Relaxed structures: Pnma LaGaO3(100) on Pnnm CaBr2(010)

2 cells of LaGaO3(100) on 3 of CaBr2(010), with [010] along [101]; the film is strained by +3.9% and −3.6% in the plane and +0.1% along its normal. The learned potential PET-MAD placed the film on the substrate, for up to three pairs of terminations. DFT then relaxed up to 6 Å on each side of the interface, with the rest of the substrate held and the rest of the film rigid, and the same atoms of each slab alone.

The interface (36 Br, 18 Ca, 28 Ga, 28 La and 84 O atoms), relaxed in r2SCAN+rVV10:
194
Lattice="4.3331 6.5956 0 -8.6662 6.5956 0 0 0 53.76" pbc="T T F"
Br -4.327 4.556 7.36
Br 0.006 4.556 7.36
Br -4.327 11.151 7.36
Ca -2.162 3.348 8.671
Ca 2.171 3.348 8.671
Ca -2.162 9.943 8.671
Br 0.004 1.597 9.634
Br -4.329 8.193 9.634
Br 0.004 8.193 9.634
Br -6.498 4.977 11
Br -2.165 4.977 11
Br 2.168 4.977 11
Ca -4.332 6.592 12.027
Ca 0.002 6.592 12.027
Ca -4.332 13.187 12.027
Br -6.5 8.081 13.219
Br -2.167 8.081 13.219
Br 2.167 8.081 13.219
Br -4.333 4.783 14.268
Br 0 4.783 14.268
Br -4.333 11.379 14.268
Ca -2.167 3.298 15.468
Ca 2.167 3.298 15.468
Ca -2.167 9.893 15.468
Br 0 1.812 16.667
Br -4.333 8.408 16.667
Br 0 8.408 16.667
Br -6.5 5.11 17.716
Br -2.167 5.11 17.716
Br 2.167 5.11 17.716
Ca 0 0 18.916
Ca -4.333 6.596 18.916
Ca 0 6.596 18.916
Br -6.5 8.081 20.115
Br -2.167 8.081 20.115
Br 2.167 8.081 20.115
Br -4.333 4.783 21.164
Br 0 4.783 21.164
Br -4.333 11.379 21.164
Ca -2.138 9.844 22.319
Ca -2.141 3.311 22.444
Ca 2.108 3.293 22.363
Br -4.375 8.258 23.139
Br -0.017 1.612 23.384
Br 0.051 8.285 23.44
Br -6.247 5.268 24.329
Br 1.84 4.858 24.846
Br -2.08 5.003 25.152
Ca -4.339 12.63 25.537
Ca -4.234 6.818 25.614
Ca -0.165 7.129 26.134
Br -2.551 8.985 26.096
Br -1.832 1.409 26.496
Br -6.546 8.253 26.559
O -4.471 11.968 27.67
O -4.078 6.561 27.838
O -0.208 8.795 27.871
O 0.232 3.427 28.025
O -0.127 6.163 28.351
La 2.17 4.44 28.66
La 0.032 1.26 28.914
La -4.259 4.441 28.906
Ga -5.321 7.657 28.851
O -4.285 9.331 28.944
Ga -0.951 4.5 28.969
La -2.204 7.883 28.953
Ga 0.982 7.891 28.965
Ga -3.387 11.174 28.96
O -6.684 6.29 29.133
O -2.281 3.033 29.228
O 2.241 6.756 29.822
O -1.966 10.248 29.872
O -2.22 5.668 30.035
O -6.607 8.969 30.072
O -4.588 7.075 30.505
O -4.35 11.604 30.534
O -0.197 4.02 30.616
O 0.013 8.274 30.572
O 0.063 1.096 31.457
O -4.166 4.337 31.518
Ga 1.052 2.962 31.619
Ga 3.196 6.121 31.636
La -6.563 6.204 31.647
Ga -3.291 6.21 31.609
La -4.421 9.425 31.619
La -2.177 2.923 31.681
O -2.43 8.016 31.685
Ga -1.121 9.435 31.666
La -0.002 6.164 31.756
O 1.955 4.685 31.899
O 2.11 7.33 32.783
O -2.201 10.626 32.783
O -6.428 8.696 32.95
O -2.07 5.462 32.97
O -4.491 6.674 33.044
O -0.163 3.367 33.071
O -0.298 8.595 33.245
O -4.582 11.956 33.239
La -0.039 1.238 34.26
La -4.372 4.535 34.26
O 0.258 5.908 34.334
O -4.075 9.206 34.334
O -2.468 3.051 34.432
Ga -1.105 4.48 34.383
O -6.801 6.349 34.432
Ga -5.438 7.778 34.383
Ga 1.061 7.778 34.384
Ga -3.272 11.076 34.384
La 2.164 4.429 34.507
La -2.169 7.726 34.507
O -0.063 3.319 35.602
O -4.396 6.617 35.602
O 2.406 7.109 35.616
O -1.927 10.407 35.616
O -1.926 5.459 35.898
O -0.065 8.265 35.909
O -6.259 8.756 35.898
O -4.398 11.563 35.909
La -2.168 2.778 37.009
La -6.501 6.076 37.009
Ga 1.061 2.831 37.129
O 1.865 4.701 37.079
Ga -3.272 6.128 37.129
Ga 3.228 6.129 37.129
O -2.468 7.999 37.079
Ga -1.105 9.427 37.129
O 0.258 0.961 37.179
O -4.075 4.259 37.179
La -0.04 6.184 37.255
La -4.373 9.482 37.255
O -0.281 3.5 38.363
O -4.614 6.798 38.363
O 2.19 7.291 38.353
O -2.143 10.589 38.353
O -0.28 8.444 38.641
O -4.613 11.742 38.641
O -2.147 5.644 38.657
O -6.48 8.942 38.657
La -0.039 1.238 39.755
La -4.372 4.535 39.755
O 0.258 5.908 39.828
O -4.075 9.206 39.828
O -2.468 3.051 39.926
Ga -1.105 4.48 39.877
O -6.801 6.349 39.926
Ga -5.438 7.778 39.877
Ga 1.061 7.778 39.878
Ga -3.272 11.076 39.878
La 2.164 4.429 40.001
La -2.169 7.726 40.001
O -0.063 3.319 41.096
O -4.396 6.617 41.096
O 2.406 7.109 41.11
O -1.927 10.407 41.11
O -1.975 5.491 41.271
O -6.308 8.789 41.271
O -0.057 8.26 41.441
O -4.39 11.558 41.441
La -2.124 2.832 42.587
Ga 1.053 2.768 42.61
O 1.909 4.663 42.642
La -6.457 6.13 42.587
Ga -3.28 6.066 42.61
Ga 3.212 6.131 42.591
O -2.424 7.961 42.642
Ga -1.121 9.429 42.591
O 0.248 0.884 42.68
O -4.085 4.182 42.68
La -0.032 6.161 42.701
La -4.365 9.459 42.701
O 2.081 7.228 43.721
O -2.252 10.526 43.721
O -1.985 5.394 43.803
O -6.318 8.691 43.803
O -0.099 3.353 44.035
O -4.432 6.651 44.035
O -0.272 8.433 44.433
O -4.605 11.731 44.433
La -0.095 1.116 45.339
La -4.428 4.414 45.339
O -2.325 2.947 45.425
La 1.982 4.406 45.409
Ga -1.401 4.623 45.401
O 0.079 5.806 45.414
O -6.658 6.245 45.425
Ga 1.187 7.646 45.355
La -2.351 7.704 45.409
Ga -5.734 7.92 45.401
O -4.254 9.104 45.414
Ga -3.146 10.943 45.355
O -2.68 5.625 46.403
O 2.417 6.769 46.4
O -7.013 8.923 46.403
O -1.916 10.067 46.4

The strained slab of Pnma LaGaO3(100) alone (28 Ga, 28 La and 84 O atoms), relaxed in r2SCAN+rVV10:
140
Lattice="4.3331 6.5956 0 -8.6662 6.5956 0 0 0 32" pbc="T T F"
O 0.338 3.401 6.767
O -3.995 6.699 6.767
O -0.316 8.831 6.753
O -4.649 12.129 6.753
La 0.064 1.262 7.707
La -4.269 4.56 7.707
La 2.165 4.578 7.747
O 0.093 6.081 7.703
La -2.169 7.876 7.746
O -4.24 9.378 7.703
O -2.317 3.103 7.818
Ga -0.903 4.414 7.782
O -6.65 6.401 7.818
Ga -5.236 7.712 7.782
Ga 0.916 7.947 7.808
Ga -3.417 11.245 7.808
O 2.365 7.066 8.713
O -1.968 10.364 8.713
O -2.206 5.636 8.926
O -6.539 8.934 8.926
O -0.256 3.764 9.41
O -4.59 7.062 9.41
O 0.054 8.35 9.453
O -4.279 11.648 9.453
O 0.167 1.056 10.412
O -4.166 4.354 10.412
La -2.197 2.884 10.481
Ga 1.059 2.909 10.475
O 1.916 4.746 10.487
La -6.53 6.182 10.481
Ga -3.274 6.207 10.475
La -0.044 6.152 10.514
Ga 3.223 6.161 10.517
O -2.417 8.044 10.487
La -4.377 9.45 10.514
Ga -1.11 9.459 10.517
O 2.122 7.33 11.643
O -2.211 10.627 11.643
O -2.059 5.498 11.831
O -6.392 8.796 11.831
O -0.146 3.404 11.914
O -4.479 6.702 11.914
O -0.306 8.592 12.101
O -4.639 11.89 12.101
La -0.041 1.245 13.114
La -4.374 4.543 13.114
Ga -1.107 4.488 13.237
O 0.256 5.916 13.188
Ga -5.44 7.785 13.237
Ga 1.059 7.785 13.238
O -4.077 9.213 13.188
Ga -3.274 11.083 13.238
O -2.47 3.059 13.286
O -6.802 6.357 13.286
La 2.162 4.436 13.361
La -2.171 7.734 13.361
O -0.064 3.326 14.455
O -4.398 6.624 14.455
O 2.404 7.116 14.469
O -1.929 10.414 14.469
O -1.928 5.466 14.752
O -0.067 8.273 14.763
O -6.261 8.764 14.752
O -4.4 11.57 14.763
La -2.17 2.786 15.863
O 1.863 4.708 15.933
La -6.503 6.084 15.863
O -2.47 8.006 15.933
O 0.256 0.969 16.033
Ga 1.059 2.838 15.983
O -4.077 4.266 16.033
Ga -3.274 6.136 15.983
Ga 3.226 6.136 15.983
Ga -1.107 9.434 15.983
La -0.042 6.192 16.108
La -4.375 9.49 16.108
O -0.283 3.508 17.217
O -4.616 6.806 17.217
O 2.188 7.299 17.207
O -2.144 10.597 17.207
O -2.148 5.652 17.51
O -0.281 8.451 17.495
O -6.481 8.95 17.51
O -4.614 11.749 17.495
La -0.041 1.245 18.608
La -4.374 4.543 18.608
Ga -1.107 4.488 18.731
O 0.256 5.916 18.681
Ga -5.44 7.785 18.731
Ga 1.059 7.785 18.732
O -4.077 9.213 18.681
Ga -3.274 11.083 18.732
O -2.47 3.059 18.78
O -6.802 6.357 18.78
La 2.162 4.436 18.855
La -2.171 7.734 18.855
O -0.064 3.326 19.949
O -4.398 6.624 19.949
O 2.404 7.116 19.963
O -1.929 10.414 19.963
O -1.977 5.499 20.125
O -6.31 8.797 20.125
O -0.059 8.267 20.295
O -4.392 11.565 20.295
La -2.126 2.839 21.441
La -6.459 6.137 21.441
Ga 3.21 6.139 21.445
Ga -1.123 9.436 21.445
O 0.246 0.892 21.534
Ga 1.051 2.776 21.464
O -4.087 4.19 21.534
O 1.908 4.67 21.496
Ga -3.282 6.074 21.464
O -2.425 7.968 21.496
La -0.034 6.168 21.555
La -4.367 9.466 21.555
O 2.079 7.236 22.574
O -2.253 10.534 22.574
O -1.987 5.401 22.656
O -6.32 8.699 22.656
O -0.101 3.361 22.889
O -4.434 6.659 22.889
O -0.274 8.441 23.287
O -4.607 11.739 23.287
La -0.096 1.123 24.192
La -4.43 4.421 24.192
Ga 1.185 7.653 24.209
Ga -3.148 10.951 24.209
O -2.326 2.955 24.279
La 1.98 4.414 24.263
Ga -1.403 4.63 24.255
O 0.077 5.813 24.268
O -6.66 6.252 24.279
La -2.353 7.712 24.263
Ga -5.736 7.928 24.255
O -4.256 9.111 24.268
O -2.682 5.633 25.256
O 2.415 6.777 25.253
O -7.015 8.931 25.256
O -1.918 10.075 25.253

The interface (36 Br, 18 Ca, 28 Ga, 28 La and 84 O atoms), relaxed in r2SCAN+rVV10:
194
Lattice="4.3331 6.5956 0 -8.6662 6.5956 0 0 0 53.76" pbc="T T F"
Br -4.327 4.556 7.152
Br 0.006 4.556 7.152
Br -4.327 11.151 7.152
Ca -2.162 3.348 8.463
Ca 2.171 3.348 8.463
Ca -2.162 9.943 8.463
Br 0.004 1.597 9.426
Br -4.329 8.193 9.426
Br 0.004 8.193 9.426
Br -6.498 4.977 10.792
Br -2.165 4.977 10.792
Br 2.168 4.977 10.792
Ca -4.332 6.592 11.819
Ca 0.002 6.592 11.819
Ca -4.332 13.187 11.819
Br -6.5 8.081 13.011
Br -2.167 8.081 13.011
Br 2.167 8.081 13.011
Br -4.333 4.783 14.06
Br 0 4.783 14.06
Br -4.333 11.379 14.06
Ca -2.167 3.298 15.26
Ca 2.167 3.298 15.26
Ca -2.167 9.893 15.26
Br 0 1.812 16.459
Br -4.333 8.408 16.459
Br 0 8.408 16.459
Br -6.5 5.11 17.508
Br -2.167 5.11 17.508
Br 2.167 5.11 17.508
Ca 0 0 18.708
Ca -4.333 6.596 18.708
Ca 0 6.596 18.708
Br -6.5 8.081 19.907
Br -2.167 8.081 19.907
Br 2.167 8.081 19.907
Br -4.333 4.783 20.956
Br 0 4.783 20.956
Br -4.333 11.379 20.956
Ca -2.124 3.267 22.07
Ca -6.47 9.832 22.25
Ca -2.231 9.96 22.224
Br -0.034 8.252 22.778
Br -4.335 8.288 23.423
Br -0.025 1.927 23.599
Br -2.184 5.268 24.021
Br 2.595 5.085 24.631
Ca 0.256 6.523 24.839
Br -2.205 11.288 24.819
Ca -4.37 6.197 25.697
Br 1.271 8.923 26.115
Ca -0.64 0.746 26.483
Br -6.397 8.225 26.588
Br -1.516 6.793 26.945
O -4.646 5.892 27.906
O -0.504 2.568 28
O 1.861 6.223 27.973
O -2.688 9.542 28.181
O -8.511 6.486 28.626
La -0.035 4.997 28.912
La -6.603 5.03 29.044
La -4.575 8.529 29.011
Ga 0.762 1.818 29.12
Ga -3.548 5.261 29.235
Ga 3.024 5.339 29.16
Ga -1.458 8.544 29.229
La 1.83 8.488 29.191
O 1.85 3.621 29.255
O -0.051 9.901 29.251
O -2.796 7.091 29.529
O -2.089 4.412 30.069
O -0.238 7.263 30.155
O -6.57 7.611 30.205
O -4.487 10.757 30.204
O -0.244 2.336 30.699
O -4.646 5.625 30.746
O 2.259 6.178 30.687
O -2.133 9.395 30.835
La 1.949 3.468 31.726
O -2.712 2.124 31.795
Ga -1.332 3.531 31.821
O 0.039 4.952 31.812
Ga -5.709 6.816 31.843
Ga 0.812 6.84 31.798
La -2.467 6.874 31.815
O -4.44 8.347 31.824
Ga -3.505 10.202 31.853
La -4.603 3.575 32.013
O -7.036 5.404 31.974
La -0.254 0.286 32.053
O -2.378 4.702 33.023
O -0.508 7.529 33.053
O -6.75 8.002 33.053
O -4.877 10.837 33.061
O -0.533 2.601 33.393
O -4.824 5.953 33.409
O 1.91 6.35 33.391
O -2.461 9.607 33.444
O -4.312 3.326 34.547
La -0.277 5.251 34.473
O -8.645 6.624 34.547
La -4.61 8.549 34.473
Ga 0.824 1.898 34.597
O 1.628 3.767 34.645
Ga -3.509 5.196 34.597
Ga 2.991 5.196 34.596
O -2.705 7.065 34.645
Ga -1.342 8.493 34.596
La -2.406 1.847 34.72
La -6.739 5.144 34.72
O -2.165 4.527 35.828
O -0.3 7.332 35.815
O -6.498 7.825 35.828
O -4.633 10.63 35.815
O -0.302 2.385 36.122
O -4.635 5.683 36.122
O 2.17 6.174 36.111
O -2.164 9.472 36.111
La 1.927 3.494 37.222
La -2.406 6.792 37.222
O -2.706 2.119 37.292
Ga -1.342 3.547 37.342
O -7.039 5.416 37.292
Ga -5.675 6.845 37.342
Ga 0.823 6.844 37.342
Ga -3.509 10.142 37.342
O 0.021 4.974 37.392
O -4.312 8.272 37.392
La -0.277 0.304 37.467
La -4.61 3.602 37.467
O -2.38 4.709 38.566
O -0.519 7.514 38.576
O -6.713 8.007 38.566
O -4.852 10.812 38.576
O -0.517 2.564 38.854
O -4.85 5.862 38.854
O 1.949 6.36 38.87
O -2.384 9.658 38.87
O -4.312 3.326 40.041
La -0.277 5.251 39.967
O -8.645 6.624 40.041
La -4.61 8.549 39.967
Ga 0.824 1.898 40.091
O 1.628 3.767 40.139
Ga -3.509 5.196 40.091
Ga 2.991 5.196 40.09
O -2.705 7.065 40.139
Ga -1.342 8.493 40.09
La -2.406 1.847 40.214
La -6.739 5.144 40.214
O -2.165 4.527 41.322
O -0.3 7.332 41.308
O -6.498 7.825 41.322
O -4.633 10.63 41.308
O -0.316 2.395 41.631
O -4.649 5.693 41.631
O 2.159 6.18 41.615
O -2.174 9.477 41.615
La 1.896 3.504 42.664
La -2.438 6.802 42.664
O -2.692 2.117 42.87
Ga -1.344 3.561 42.855
O 0.015 4.979 42.882
O -7.025 5.415 42.87
Ga 0.818 6.835 42.866
Ga -5.678 6.859 42.855
O -4.318 8.277 42.882
Ga -3.515 10.133 42.866
La -0.328 0.323 43.026
La -4.661 3.621 43.026
O -2.447 4.715 43.948
O -0.592 7.582 43.928
O -6.78 8.013 43.948
O -4.925 10.879 43.928
O -0.508 2.621 44.499
O -4.841 5.919 44.499
O 1.881 6.35 44.48
O -2.452 9.648 44.48
O -0.141 0.122 45.538
Ga 0.964 1.905 45.534
O -4.474 3.42 45.538
Ga 3.054 5.061 45.512
Ga -3.369 5.203 45.534
La -0.288 5.307 45.52
Ga -1.279 8.358 45.512
La -4.621 8.605 45.52
O 1.584 3.808 45.683
O -2.749 7.106 45.683
La -2.533 2.05 45.775
La -6.866 5.348 45.775
O -2.122 4.31 46.602
O -0.009 7.42 46.574
O -6.455 7.608 46.602
O -4.342 10.717 46.574

The strained slab of Pnma LaGaO3(100) alone (28 Ga, 28 La and 84 O atoms), relaxed in r2SCAN+rVV10:
140
Lattice="4.3331 6.5956 0 -8.6662 6.5956 0 0 0 32" pbc="T T F"
O -0.575 2.788 6.758
O -4.908 6.086 6.758
O 1.65 6.265 6.789
O -2.683 9.563 6.789
La -0.188 5.072 7.549
La -4.521 8.37 7.549
O -4.297 3.3 7.68
O -8.63 6.597 7.68
Ga 0.677 1.907 7.819
O 1.776 3.666 7.798
Ga -3.656 5.205 7.819
Ga 2.913 5.328 7.839
O -2.557 6.964 7.798
La 1.925 8.402 7.83
Ga -1.42 8.626 7.839
La -2.409 11.699 7.83
O -2.18 4.459 8.818
O -0.242 7.349 8.846
O -6.513 7.756 8.818
O -4.575 10.647 8.846
O -0.241 2.372 9.416
O -4.575 5.67 9.416
O 2.223 6.097 9.432
O -2.11 9.395 9.432
La 1.948 3.492 10.325
La -2.385 6.79 10.325
O -2.706 2.113 10.457
Ga -1.351 3.538 10.494
O -0.012 4.985 10.464
O -7.039 5.411 10.457
Ga -5.683 6.836 10.494
Ga 0.813 6.855 10.478
O -4.345 8.283 10.464
Ga -3.52 10.152 10.478
La -0.258 0.28 10.685
La -4.591 3.578 10.685
O -2.403 4.71 11.68
O -0.534 7.538 11.694
O -6.737 8.008 11.68
O -4.867 10.836 11.694
O -0.542 2.615 12.061
O -4.875 5.913 12.061
O 1.893 6.353 12.067
O -2.44 9.651 12.067
La -0.283 5.252 13.12
La -4.616 8.55 13.12
O 0.014 0.029 13.193
Ga 0.817 1.899 13.243
O -4.319 3.327 13.193
Ga -3.516 5.197 13.243
Ga 2.984 5.197 13.242
Ga -1.349 8.495 13.242
O 1.622 3.768 13.292
O -2.711 7.066 13.292
La -2.413 1.848 13.366
La -6.746 5.146 13.366
O -2.171 4.528 14.475
O -0.306 7.333 14.461
O -6.504 7.826 14.475
O -4.639 10.631 14.461
O -0.309 2.386 14.768
O -4.642 5.684 14.768
O 2.163 6.175 14.757
O -2.17 9.473 14.757
O -2.712 2.12 15.938
La 1.921 3.495 15.869
O -7.045 5.417 15.938
La -2.412 6.793 15.869
Ga -1.349 3.548 15.989
O 0.015 4.976 16.038
Ga -5.682 6.846 15.989
Ga 0.817 6.845 15.989
O -4.319 8.273 16.038
Ga -3.516 10.143 15.989
La -0.284 0.305 16.114
La -4.617 3.603 16.114
O -2.386 4.71 17.212
O -0.525 7.515 17.223
O -6.72 8.008 17.212
O -4.858 10.813 17.223
O -0.523 2.565 17.5
O -4.856 5.863 17.5
O 1.943 6.361 17.516
O -2.39 9.659 17.516
La -0.283 5.252 18.614
La -4.616 8.55 18.614
O 0.014 0.029 18.687
Ga 0.817 1.899 18.737
O -4.319 3.327 18.687
Ga -3.516 5.197 18.737
Ga 2.984 5.197 18.736
Ga -1.349 8.495 18.736
O 1.622 3.768 18.786
O -2.711 7.066 18.786
La -2.413 1.848 18.86
La -6.746 5.146 18.86
O -2.171 4.528 19.969
O -0.306 7.333 19.955
O -6.504 7.826 19.969
O -4.639 10.631 19.955
O -0.322 2.396 20.277
O -4.655 5.694 20.277
O 2.153 6.181 20.261
O -2.18 9.479 20.261
La 1.889 3.505 21.31
La -2.444 6.803 21.31
O -2.699 2.118 21.517
Ga -1.351 3.562 21.501
O 0.009 4.98 21.529
O -7.032 5.416 21.517
Ga 0.811 6.837 21.513
Ga -5.684 6.86 21.501
O -4.324 8.278 21.529
Ga -3.522 10.134 21.513
La -0.334 0.324 21.672
La -4.667 3.622 21.672
O -2.453 4.716 22.595
O -0.598 7.583 22.575
O -6.786 8.014 22.595
O -4.931 10.88 22.575
O -0.515 2.622 23.146
O -4.848 5.92 23.146
O 1.875 6.351 23.126
O -2.458 9.649 23.126
O -0.147 0.124 24.185
Ga 0.957 1.906 24.18
O -4.48 3.421 24.185
Ga 3.047 5.062 24.159
Ga -3.376 5.204 24.18
La -0.295 5.308 24.167
Ga -1.285 8.36 24.159
La -4.628 8.606 24.167
O 1.578 3.809 24.33
O -2.755 7.107 24.33
La -2.539 2.051 24.421
La -6.872 5.349 24.421
O -2.128 4.311 25.249
O -0.016 7.421 25.22
O -6.461 7.609 25.249
O -4.349 10.719 25.22
